Relaxed structures from a DFT study of Cl on O's site in a stack of amorphous Al2O3 between W(110) electrodes with 6.2 more O per nm²

They can include metastable forms and reference structures, such as a clean host or a free molecule. Learned potentials proposed many of the starting structures, and made any amorphous part.

A periodic cell (Al66ClO112W80), relaxed in r2SCAN:
259
Lattice="10.3903 0 0 -0.9665 10.9352 0 0.2203 -0.4904 27.9733" pbc="T T T"
W 0.558 2.892 0.034
W 5.229 6.989 0.017
W 3.182 2.265 0.109
W 5.684 4.198 0.063
W 2.683 7.678 0.052
W 9.446 4.643 2.147
W 9.235 7.362 2.144
W 6.571 8.029 2.128
W 8.983 10.095 2.111
W 6.307 10.748 2.122
W 4.638 0.505 2.171
W 1.99 1.199 2.195
W 9.686 1.912 2.152
W 7.065 2.558 2.183
W 4.37 3.263 2.213
W 1.711 3.965 2.16
W 6.803 5.291 2.16
W 4.139 5.983 2.235
W 1.475 6.688 2.167
W 3.899 8.716 2.226
W 1.243 9.414 2.152
W 0.753 0.184 4.401
W 8.499 0.867 4.394
W 5.838 1.543 4.413
W 3.179 2.223 4.42
W 0.53 2.917 4.413
W 8.254 3.609 4.397
W 2.937 4.971 4.432
W 0.279 5.648 4.402
W 8.016 6.34 4.397
W 5.365 7.002 4.426
W 2.687 7.702 4.438
W 0.03 8.394 4.393
W 7.763 9.07 4.362
W 5.114 9.741 4.405
W 2.443 10.434 4.43
W 5.619 4.27 4.454
W 4.376 3.269 6.649
W 1.716 3.926 6.644
W 9.468 4.63 6.646
W 1.492 6.676 6.649
W 9.226 7.362 6.578
W 6.558 8.027 6.617
W 8.978 10.128 6.608
W 6.313 10.776 6.594
W 4.631 0.527 6.652
W 1.981 1.205 6.702
W 9.676 1.919 6.659
W 7.085 2.574 6.669
W 6.812 5.293 6.699
W 4.157 5.985 6.688
W 3.893 8.722 6.664
W 1.268 9.422 6.663
W 5.808 1.609 8.708
W 7.808 9.165 8.747
W 0.67 0.256 8.78
W 2.879 4.86 8.836
W -0.051 8.474 8.756
W 5.233 9.802 8.795
W 8.521 0.864 8.892
W 3.186 2.152 8.918
W 5.647 4.182 8.87
W 0.269 5.661 8.869
W 8.008 6.474 8.861
W 5.392 7.157 8.883
W 2.705 7.655 8.895
W 0.545 2.915 8.98
W 8.271 3.752 8.993
W 2.523 10.357 9.035
O 0.705 9.96 10.047
O 1.932 6.109 10.104
O 6.647 0.565 10.222
O 4.452 5.176 10.158
O 10.036 1.419 10.327
O 2.168 3.468 10.312
O -0.24 4.195 10.378
O 6.72 6.648 10.415
Cl 9.709 6.945 10.547
O 3.572 0.931 10.608
O 7.133 3.767 10.589
O 2.647 8.852 10.788
Al 4.361 8.378 10.997
Al 8.404 9.616 11.473
Al 1.049 4.261 11.748
Al 1.028 9.563 11.789
Al 6.758 0.001 11.865
Al 4.284 5.298 11.889
O 8.429 0.003 12.204
Al 6.829 6.872 12.237
O 4.905 6.955 12.178
O -0.527 10.458 12.152
Al 3.885 1.047 12.31
Al 9.874 1.243 12.29
O 8.155 8.087 12.339
O 5.184 9.332 12.251
Al 7.314 3.897 12.433
O 5.403 4.163 12.548
O 0.812 2.63 12.567
O 2.713 5.254 12.649
O 7.976 5.566 12.662
O 0.726 8.029 12.674
O 8.473 2.502 12.757
O 0.34 5.556 12.8
O 5.589 0.837 12.924
Al 9.428 6.788 12.881
O 2.094 10.517 12.896
Al 1.777 6.701 13.231
O 3.475 2.495 13.273
Al 4.956 8.229 13.702
O 3.167 8.049 13.821
Al 1.835 2.517 13.965
Al 4.963 3.364 14.109
O 6.368 7.2 14.135
O 9.873 0.933 14.281
O 6.833 3.592 14.294
Al 2.271 9.494 14.341
Al 8.435 2.009 14.487
O 9.269 7.284 14.598
Al 5.734 0.282 14.659
O 5.367 9.537 14.885
O 1.966 1.154 15.089
O 1.557 6.578 15.103
O 0.67 9.343 15.117
Al 0.631 -0.043 15.202
O 1.455 3.767 15.171
O 4.905 1.876 15.268
O 4.146 4.483 15.341
Al 7.663 7.311 15.323
O 7.188 1.088 15.409
O 3.192 10.537 15.421
O 8.994 3.322 15.605
Al 2.475 5.136 15.567
Al 0.228 7.676 15.65
Al 7.565 4.349 15.717
Al 3.432 1.079 16.091
Al 0.136 3.58 16.406
O 7.934 5.911 16.369
O 7.39 8.66 16.431
Al 5.69 9.145 16.599
Al 6.199 1.983 16.693
O 6.336 3.729 16.756
O 9.54 10.592 16.881
Al 4.675 4.224 17.129
O 9.799 7.764 17.241
O 4.534 7.991 17.206
O 0.196 5.119 17.251
O 2.859 5.234 17.318
O 4.432 2.342 17.523
O 0.544 2.354 17.471
O 2.643 0.591 17.632
Al 8.693 9.172 17.632
O 5.124 10.341 17.842
Al 0.886 0.793 18.018
Al 9.102 6.066 17.956
O 7.183 1.669 18.089
Al 3.829 6.696 18.148
O 5.221 5.548 18.219
O 2.36 8.286 18.357
Al 1.474 5.257 18.631
Al 3.801 9.339 18.602
O 8.242 4.503 18.68
Al 3.718 1.337 18.808
O 7.718 9.941 18.774
Al 7.467 0.16 19.01
O 7.845 6.881 19.092
Al 7.742 2.908 19.255
Al 6.669 5.338 19.281
O 0.214 6.407 19.319
Al 0.944 8.076 19.397
O 2.917 6.077 19.583
O -0.1 9.43 19.557
O 4.19 -0.12 19.695
O 0.983 1.094 19.788
O 6.123 3.553 19.776
O 0.936 4.083 19.843
O 4.524 8.297 19.919
O 3.359 2.585 19.968
O 8.501 1.571 20.079
Al 1.62 2.605 20.422
O 6.957 -0.309 20.733
Al 3.309 7.261 20.815
Al 0.859 -0.341 20.86
Al -0.197 5.237 20.857
Al 7.832 7.174 20.862
Al 4.855 3.196 21
O 6.469 5.998 20.986
O 1.722 8.024 21.053
Al 5.445 9.033 21.319
O 8.996 4.097 21.399
Al 4.001 0.072 21.495
Al 8.287 0.634 21.519
O 9.427 6.83 21.529
O 3.928 4.557 21.788
O 9.779 -0.306 21.865
O 2.239 0.181 21.941
O 4.812 1.62 21.913
O 7.128 8.492 21.853
O 1.124 5.583 22.034
O 1.674 2.781 22.178
O 4.369 7.17 22.243
O 3.932 9.63 22.172
O 6.158 3.765 22.351
Al 5.379 5.562 22.378
Al 0.686 7.337 22.37
Al 2.317 4.413 22.513
Al 7.912 3.515 22.554
O 7.601 1.746 22.699
Al 8.458 9.157 23.101
O -0.121 8.7 23.185
Al 5.893 2.041 23.302
Al 1.517 1.352 23.398
Al 3.606 8.425 23.531
O 2.151 7.263 23.705
O 5.901 5.863 24.057
O 7.562 10.44 24.139
O 5.697 0.502 24.25
O 0.003 2.172 24.184
O 2.565 4.558 24.247
O 3.076 1.658 24.277
O 8.034 3.848 24.302
O 8.131 7.806 24.331
O 0.929 -0.047 24.447
O 5.278 8.651 24.362
O 2.529 9.676 24.416
O 5.277 3.147 24.642
O -0.111 5.365 24.647
Al 0.77 9.281 24.743
Al 5.934 10.28 24.825
Al 4.059 0.321 24.907
Al 9.711 3.649 24.914
Al 1.572 6.051 24.914
Al 6.501 7.33 24.9
Al 3.534 3.258 24.984
Al 9.743 0.593 25.075
Al 6.492 4.498 25.205
Al 9.206 6.73 25.364
O 0.404 7.621 25.55
O 7.645 5.872 25.846
O 8.667 1.606 26.156
O 2.754 3.044 26.545
O 5.12 4.912 26.526
O 8.775 10.221 26.528
O 6.881 -0.321 26.589
O 4.268 0.524 26.642
O 10.196 3.629 26.65
O 2.18 5.777 26.584
O 6.345 7.956 26.618
O 1.036 9.708 26.615
W 0.243 7.885 27.729
W 8.37 2.969 27.81
W 8.647 0.391 27.851
W 5.959 1.041 27.938
W 3.232 4.507 27.915
W 8.212 5.798 27.882
W 8.115 8.458 27.899
W 2.66 9.8 27.936
W 0.883 -0.204 27.951
W 0.41 5.264 27.952
W 5.285 9.145 27.964

A periodic cell (Al66ClO112W80), relaxed in r2SCAN:
259
Lattice="10.3903 0 0 -0.9665 10.9352 0 0.2203 -0.4904 27.9733" pbc="T T T"
W 0.546 2.87 0.026
W 5.212 6.976 0.015
W 2.669 7.658 0.043
W 3.161 2.246 0.105
W 5.667 4.18 0.063
W 9.428 4.618 2.14
W 9.214 7.342 2.144
W 6.548 8.008 2.118
W 1.225 9.394 2.149
W 8.96 10.076 2.104
W 6.29 10.725 2.124
W 4.621 0.488 2.172
W 1.971 1.178 2.196
W 9.666 1.889 2.162
W 7.044 2.536 2.186
W 4.354 3.239 2.21
W 1.692 3.94 2.161
W 6.787 5.263 2.162
W 4.118 5.957 2.234
W 1.46 6.661 2.157
W 3.881 8.696 2.221
W 0.738 0.159 4.41
W 8.475 0.846 4.394
W 5.814 1.524 4.421
W 3.152 2.193 4.428
W 0.5 2.892 4.416
W 8.227 3.577 4.428
W 2.919 4.935 4.431
W 0.257 5.617 4.402
W 7.992 6.308 4.387
W 5.35 6.968 4.415
W 2.665 7.676 4.424
W 0.006 8.36 4.371
W 7.75 9.045 4.37
W 5.096 9.722 4.399
W 2.423 10.409 4.424
W 5.591 4.24 4.453
W 9.445 4.612 6.643
W 1.47 6.644 6.629
W 9.219 7.338 6.588
W 6.532 7.989 6.602
W 3.889 8.674 6.615
W 1.239 9.394 6.642
W 8.942 10.095 6.582
W 6.276 10.775 6.6
W 4.615 0.51 6.671
W 1.927 1.172 6.71
W 9.662 1.877 6.699
W 7.06 2.545 6.704
W 4.358 3.216 6.684
W 1.691 3.882 6.661
W 6.787 5.275 6.693
W 4.128 5.954 6.676
W 7.792 9.167 8.702
W 5.595 4.197 8.805
W 2.842 4.824 8.849
W 2.638 7.627 8.83
W -0.12 8.457 8.756
W 5.217 9.767 8.771
W 2.438 10.274 8.793
W 0.707 0.16 8.914
W 8.518 0.829 8.908
W 5.699 1.541 8.937
W 0.245 5.628 8.889
W 7.987 6.42 8.875
W 5.38 7.154 8.888
W 3.16 2.128 9.017
W 0.454 2.953 8.974
W 8.232 3.755 8.968
O 4.435 5.172 10.143
O 1.904 6.088 10.109
O 2.323 0.428 10.184
O 6.746 0.441 10.238
O 10.048 1.434 10.315
O 2.123 3.438 10.334
O -0.251 4.222 10.428
O 6.71 6.633 10.413
O 7.039 3.653 10.535
O 4.469 1.809 10.627
Cl 9.737 6.971 10.554
O 2.606 8.977 10.617
Al 4.307 8.407 10.997
Al 8.531 9.57 11.407
Al 1.144 9.818 11.491
Al 1.074 4.324 11.752
Al 6.831 -0.009 11.927
Al 4.279 5.303 11.881
O -0.442 10.507 12.014
O 8.516 -0.075 12.144
O 4.899 6.964 12.147
Al 4.092 1.25 12.247
Al 6.783 6.879 12.216
Al 9.876 1.25 12.273
O 8.172 8.054 12.299
O 5.15 9.356 12.261
Al 7.249 3.834 12.386
O 0.795 2.696 12.589
O 5.394 4.192 12.585
O 2.689 5.268 12.612
O 7.911 5.513 12.628
O 2.228 10.711 12.641
O 8.435 2.458 12.702
O 1.085 8.35 12.679
O 0.36 5.705 12.756
Al 9.286 6.663 12.89
O 5.731 0.912 12.984
Al 1.826 6.795 13.197
O 3.525 2.543 13.345
Al 4.984 8.277 13.747
O 3.242 8.016 13.807
Al 1.859 2.565 13.948
Al 2.127 9.44 13.953
O 6.401 7.228 14.109
O 9.794 0.894 14.231
Al 4.982 3.387 14.178
O 6.854 3.543 14.278
Al 8.386 2.021 14.465
O 9.283 7.289 14.554
Al 5.729 0.274 14.69
O 5.425 9.561 14.94
O 1.869 1.155 15.006
O 0.622 9.394 15.04
O 1.567 6.623 15.066
O 3.112 10.452 15.107
Al 0.556 -0.051 15.166
O 1.507 3.821 15.153
Al 7.685 7.35 15.322
O 4.849 1.824 15.401
O 4.19 4.529 15.373
O 7.173 1.12 15.451
O 9.048 3.353 15.523
Al 2.513 5.201 15.566
Al 0.247 7.727 15.608
Al 7.61 4.361 15.679
Al 3.356 0.885 15.882
O 7.967 5.93 16.336
Al 0.169 3.632 16.36
O 7.464 8.695 16.425
O 6.396 3.758 16.717
Al 5.783 9.229 16.663
Al 6.2 1.997 16.782
O -0.822 10.633 16.895
Al 4.754 4.253 17.158
O 0.219 5.156 17.228
O -0.548 7.791 17.216
O 2.876 5.333 17.313
O 4.608 8.081 17.285
O 0.587 2.424 17.44
O 2.738 0.679 17.53
O 4.615 2.512 17.716
Al 8.758 9.199 17.69
O 5.078 10.488 17.797
Al 0.965 0.869 17.943
Al 9.131 6.096 17.936
O 7.301 1.745 18.11
O 5.264 5.593 18.23
Al 3.87 6.741 18.151
O 2.366 8.355 18.351
Al 1.499 5.294 18.614
Al 3.816 9.399 18.584
O 8.293 4.553 18.685
O 7.612 9.913 18.716
Al 3.781 1.41 18.765
Al 7.499 0.238 19.028
O 7.87 6.921 19.081
Al 7.834 2.963 19.311
Al 6.706 5.367 19.291
O 0.228 6.431 19.304
Al 0.942 8.102 19.364
O -0.181 9.414 19.505
O 2.937 6.135 19.582
O 4.176 -0.072 19.673
O 1.037 1.093 19.72
O 6.201 3.597 19.823
O 0.953 4.106 19.823
O 4.528 8.37 19.928
O 3.364 2.599 19.982
O 8.575 1.584 20.108
Al 1.631 2.617 20.397
O 6.967 -0.246 20.74
Al 0.853 -0.327 20.808
Al -0.203 5.253 20.828
Al 7.834 7.217 20.848
Al 3.305 7.333 20.803
Al 4.87 3.224 20.988
O 6.476 6.042 20.989
O 1.698 8.068 21.037
Al 5.451 9.096 21.313
O 8.975 4.104 21.356
Al 3.992 0.111 21.468
Al 8.307 0.662 21.547
O 9.422 6.844 21.516
O 3.926 4.576 21.778
O 7.13 8.535 21.845
O 9.799 -0.291 21.854
O 2.223 0.191 21.91
O 4.817 1.647 21.908
O 1.111 5.596 22.019
O 1.652 2.79 22.159
O 4.35 7.197 22.238
O 3.924 9.669 22.166
O 6.15 3.8 22.368
Al 5.366 5.595 22.366
Al 0.678 7.349 22.354
Al 7.902 3.548 22.544
Al 2.309 4.424 22.49
O 7.598 1.78 22.702
Al 8.459 9.169 23.098
O -0.132 8.698 23.189
Al 5.886 2.065 23.299
Al 1.502 1.351 23.375
Al 3.598 8.445 23.517
O 2.138 7.275 23.698
O 5.88 5.886 24.054
O 7.556 10.458 24.122
O 5.692 0.523 24.249
O -0.01 2.172 24.177
O 2.548 4.561 24.231
O 3.063 1.66 24.257
O 8.025 3.866 24.296
O 8.117 7.816 24.331
O 0.923 -0.047 24.441
O 5.271 8.673 24.353
O 2.52 9.682 24.411
O 5.258 3.158 24.643
O -0.122 5.362 24.644
Al 0.764 9.278 24.738
Al 5.928 10.3 24.816
Al 4.05 0.33 24.895
Al 9.7 3.649 24.908
Al 1.562 6.054 24.902
Al 6.482 7.349 24.893
Al 3.51 3.258 24.972
Al 9.74 0.597 25.074
Al 6.469 4.514 25.187
Al 9.192 6.728 25.355
O 0.393 7.613 25.548
O 7.634 5.868 25.846
O 8.65 1.597 26.155
O 2.731 3.026 26.536
O 5.117 4.905 26.524
O 8.761 10.211 26.52
O 6.872 -0.334 26.586
O 4.25 0.513 26.634
O 10.183 3.612 26.646
O 2.168 5.765 26.577
O 6.319 7.939 26.618
O 1.02 9.693 26.613
W 0.23 7.873 27.724
W 8.627 0.374 27.847
W 8.359 2.952 27.812
W 0.863 -0.217 27.945
W 5.943 1.022 27.94
W 3.216 4.486 27.91
W 0.388 5.247 27.945
W 8.202 5.787 27.877
W 8.104 8.446 27.897
W 2.644 9.786 27.93
W 5.262 9.132 27.957

A periodic cell (Al66ClO112W80), relaxed in r2SCAN:
259
Lattice="10.3903 0 0 -0.9665 10.9352 0 0.2203 -0.4904 27.9733" pbc="T T T"
W 0.536 2.872 0.014
W 5.193 6.968 0.015
W 3.134 2.234 0.1
W 5.644 4.17 0.058
W 2.641 7.648 0.053
W 9.404 4.606 2.134
W 9.193 7.333 2.139
W 6.531 7.997 2.122
W 8.941 10.064 2.108
W 6.264 10.715 2.127
W 4.595 0.479 2.166
W 1.948 1.17 2.188
W 9.64 1.879 2.157
W 7.02 2.521 2.179
W 4.327 3.232 2.206
W 1.664 3.935 2.158
W 6.759 5.256 2.152
W 4.091 5.952 2.232
W 1.433 6.655 2.162
W 3.857 8.685 2.223
W 1.201 9.385 2.15
W 0.696 0.142 4.404
W 8.453 0.823 4.389
W 5.781 1.51 4.428
W 3.126 2.189 4.417
W 0.483 2.878 4.406
W 8.191 3.568 4.402
W 5.556 4.232 4.43
W 2.889 4.932 4.439
W 0.225 5.615 4.399
W 7.963 6.3 4.378
W 5.311 6.963 4.429
W 2.637 7.667 4.433
W -0.015 8.349 4.386
W 7.714 9.024 4.372
W 5.071 9.711 4.394
W 2.398 10.394 4.429
W 4.597 0.48 6.649
W 9.605 1.876 6.644
W 9.427 4.569 6.592
W 9.163 7.322 6.598
W 6.5 8 6.602
W 1.202 9.374 6.648
W 8.916 10.076 6.629
W 6.271 10.726 6.624
W 1.918 1.166 6.674
W 7.023 2.518 6.669
W 4.317 3.231 6.691
W 1.672 3.909 6.679
W 6.753 5.235 6.659
W 4.088 5.921 6.678
W 1.447 6.625 6.663
W 3.845 8.667 6.657
W 0.622 0.202 8.742
W 7.975 6.28 8.703
W 3.127 2.138 8.793
W 5.616 4.168 8.834
W 0.148 5.616 8.789
W 2.723 7.673 8.779
W -0.099 8.41 8.78
W 5.161 9.759 8.778
W 8.434 0.737 8.876
W 5.703 1.516 8.857
W 0.423 2.876 8.906
W 5.301 7.029 8.884
W 7.713 8.948 8.891
W 8.18 3.676 8.987
W 2.489 10.345 8.969
W 2.889 4.911 9.118
O 0.73 9.973 10.008
O 2.024 3.199 10.123
O 4.699 5.364 10.149
O 6.707 0.439 10.226
O 10.006 1.355 10.28
O 6.984 7.157 10.26
O -0.281 4.189 10.361
O 4.028 1.109 10.47
O 7.058 3.608 10.577
Cl 0.254 7.069 10.707
O 2.682 8.855 10.724
Al 4.378 8.373 11.021
O 2.522 5.233 11.207
Al 8.554 9.562 11.495
Al 1.007 4.281 11.668
Al 1.129 9.616 11.737
Al 6.844 0 11.912
Al 4.136 5.334 12.035
O 5.004 6.96 12.093
O -0.433 10.474 12.127
O 8.521 -0.074 12.167
Al 6.901 6.94 12.16
O 5.264 9.333 12.24
Al 4.023 1.147 12.254
Al 9.896 1.23 12.286
O 8.364 8.005 12.297
Al 7.25 3.85 12.402
O 0.823 2.671 12.545
O 5.367 4.159 12.544
O 7.981 5.523 12.498
O 8.449 2.458 12.702
O 2.18 10.644 12.741
O 5.689 0.878 12.938
O 0.502 5.603 12.87
Al 9.422 6.621 12.9
O 1.076 8.287 12.928
O 3.523 2.52 13.283
Al 1.935 6.798 13.434
O 3.163 5.512 13.592
Al 5.059 8.281 13.735
O 3.324 8.126 13.837
Al 1.867 2.583 13.944
O 6.497 7.259 14.059
Al 2.162 9.446 14.142
O 9.844 0.924 14.239
Al 5.008 3.376 14.163
O 6.88 3.604 14.272
Al 8.445 2.043 14.462
O 9.332 7.23 14.587
Al 5.747 0.271 14.678
O 5.454 9.566 14.936
O 1.912 1.181 15.023
O 1.581 3.842 15.15
Al 0.583 -0.008 15.218
O 1.606 6.711 15.231
O 0.625 9.432 15.161
O 3.15 10.478 15.226
Al 7.731 7.349 15.328
O 7.224 1.109 15.397
O 4.911 1.821 15.357
Al 2.724 5.222 15.372
O 9.109 3.394 15.481
O 4.346 4.374 15.511
Al 7.651 4.36 15.697
Al 0.256 7.737 15.683
Al 3.398 0.958 15.931
Al 0.237 3.697 16.328
O 7.939 5.936 16.367
O 7.471 8.705 16.423
Al 5.778 9.196 16.658
Al 6.295 1.911 16.771
O 6.548 3.659 16.791
O 10.494 -0.244 16.938
Al 4.891 4.127 17.197
O 0.185 5.19 17.232
O 2.878 5.359 17.236
O -0.579 7.815 17.262
O 4.618 8.037 17.296
O 0.574 2.478 17.436
O 2.716 0.733 17.554
O 4.723 2.379 17.716
Al 8.749 9.223 17.703
O 5.097 10.457 17.797
Al 0.951 0.932 17.957
Al 9.132 6.106 17.959
O 7.406 1.66 18.09
Al 3.923 6.625 18.069
O 5.314 5.507 18.241
O 2.32 8.464 18.349
Al 1.512 5.333 18.545
Al 3.817 9.373 18.585
O 8.34 4.543 18.747
Al 3.799 1.381 18.787
O 7.601 9.834 18.787
Al 7.511 0.185 19.047
O 7.861 6.897 19.1
Al 7.865 2.923 19.264
Al 6.748 5.337 19.326
O 0.25 6.457 19.309
Al 0.94 8.141 19.367
O 2.97 6.171 19.525
O -0.197 9.432 19.549
O 4.199 -0.076 19.697
O 1.043 1.127 19.735
O 6.239 3.551 19.827
O 0.999 4.149 19.805
O 4.555 8.403 19.946
O 3.393 2.616 19.96
O 8.616 1.603 20.134
Al 1.654 2.655 20.382
Al 0.85 -0.296 20.817
O 6.977 -0.214 20.766
Al -0.173 5.27 20.812
Al 3.325 7.349 20.765
Al 7.839 7.226 20.854
Al 4.888 3.216 20.985
O 6.49 6.032 21.012
O 1.722 8.081 21.04
Al 5.462 9.127 21.319
O 9.047 4.131 21.439
Al 3.996 0.11 21.481
O 9.433 6.866 21.514
Al 8.322 0.69 21.562
O 3.936 4.572 21.767
O 9.806 -0.269 21.883
O 2.226 0.197 21.927
O 4.814 1.651 21.922
O 7.13 8.544 21.854
O 1.135 5.619 22.019
O 1.667 2.8 22.151
O 4.327 7.187 22.238
O 3.941 9.683 22.191
Al 0.684 7.366 22.337
O 6.155 3.802 22.377
Al 5.358 5.599 22.367
Al 7.911 3.559 22.546
Al 2.319 4.434 22.477
O 7.605 1.79 22.726
Al 8.459 9.176 23.093
O -0.134 8.7 23.196
Al 5.89 2.075 23.304
Al 1.502 1.353 23.366
Al 3.591 8.441 23.509
O 2.126 7.293 23.724
O 5.865 5.888 24.063
O 7.554 10.454 24.136
O -0.01 2.172 24.183
O 2.55 4.566 24.227
O 5.692 0.536 24.264
O 3.056 1.662 24.264
O 8.015 3.866 24.311
O 8.104 7.814 24.326
O 5.263 8.675 24.361
O 2.518 9.685 24.42
O 0.924 -0.044 24.455
O -0.125 5.361 24.643
O 5.248 3.162 24.652
Al 0.762 9.275 24.729
Al 5.921 10.303 24.814
Al 4.046 0.333 24.892
Al 9.695 3.651 24.897
Al 1.559 6.046 24.889
Al 6.467 7.358 24.885
Al 3.498 3.258 24.971
Al 9.739 0.596 25.072
Al 6.459 4.516 25.18
Al 9.177 6.72 25.326
O 0.359 7.619 25.557
O 7.63 5.865 25.85
O 8.642 1.585 26.163
O 2.702 3.022 26.537
O 5.096 4.898 26.531
O 8.746 10.201 26.533
O 6.854 -0.343 26.59
O 4.233 0.503 26.639
O 10.154 3.615 26.648
O 2.141 5.76 26.578
O 6.309 7.929 26.622
O 1.005 9.678 26.621
W 0.199 7.867 27.704
W 8.605 0.365 27.847
W 8.335 2.945 27.811
W 5.924 1.011 27.939
W 3.192 4.485 27.909
W 0.375 5.246 27.944
W 8.187 5.778 27.87
W 8.075 8.436 27.901
W 2.622 9.775 27.935
W 0.849 -0.227 27.95
W 5.247 9.121 27.962
